Relaxed point defects in SrPd3Se4 (Pm-3n)

Each is one defect in a periodic cell, named by the atoms that it adds and removes. Nearby atoms may have rearranged, and its site needn't be the most stable one. Unless it was free, the lattice is the bulk crystal's, which may come from another functional.

One Se vacancy (Pd24Se31Sr8), relaxed in r2SCAN:
63
Lattice="7.0705 -7.0705 -7.0705 7.0705 7.0705 -7.0705 7.0705 7.0705 7.0705" pbc="T T T"
Se 12.363 -1.762 -12.365
Pd 12.384 0.024 -10.599
Sr 10.607 3.516 -10.608
Se 12.362 -1.756 -8.838
Se 8.837 1.769 -8.838
Se 12.364 1.768 -8.829
Pd 14.134 3.511 -8.848
Se 8.847 5.293 -8.832
Se 12.373 5.291 -8.827
Se 15.9 5.297 -8.828
Pd 10.582 -1.778 -7.077
Sr 7.09 -0.001 -7.068
Sr 14.143 0.019 -7.072
Pd 10.6 1.768 -7.065
Pd 17.674 5.303 -7.068
Sr 14.14 7.073 -7.051
Pd 10.613 5.313 -7.046
Se 5.387 -5.301 -5.329
Pd 6.95 -3.415 -5.303
Se 8.836 -1.852 -5.276
Se 12.367 -1.758 -5.312
Se 8.837 1.768 -5.301
Se 12.373 1.767 -5.302
Pd 14.147 3.53 -5.303
Pd 7.08 3.556 -5.312
Se 12.383 5.294 -5.303
Se 15.91 5.303 -5.304
Se 8.812 5.387 -5.301
Sr 10.603 3.536 -3.555
Pd 12.363 7.064 -3.559
Pd 5.303 -0.005 -3.53
Pd 8.847 -0.021 -3.545
Pd 12.373 0.002 -3.538
Sr 17.657 3.533 -3.534
Pd 15.909 7.076 -3.541
Pd 8.838 6.95 -3.415
Se 8.865 8.836 -1.852
Se 5.359 1.768 -1.824
Se 8.85 1.756 -1.768
Se 12.379 1.776 -1.777
Pd 7.066 3.54 -1.768
Pd 14.165 3.542 -1.757
Se 12.385 5.303 -1.779
Se 15.909 5.312 -1.777
Se 12.383 8.829 -1.774
Pd 14.143 10.603 -1.768
Se 1.769 1.741 -1.683
Se 8.838 5.246 -1.711
Pd 3.655 1.768 -0.12
Pd 10.626 1.759 0.01
Pd 10.611 5.303 -0.005
Pd 10.596 8.847 -0.021
Se 5.219 1.794 1.766
Se 8.838 1.769 1.766
Pd 7.05 3.526 1.776
Se 8.827 5.303 1.779
Se 12.317 5.359 1.768
Se 8.84 8.837 1.768
Se 12.373 8.85 1.756
Sr 3.576 3.576 3.576
Pd 8.829 7.08 3.556
Se 5.303 5.303 5.303
Sr 7.03 7.03 7.03
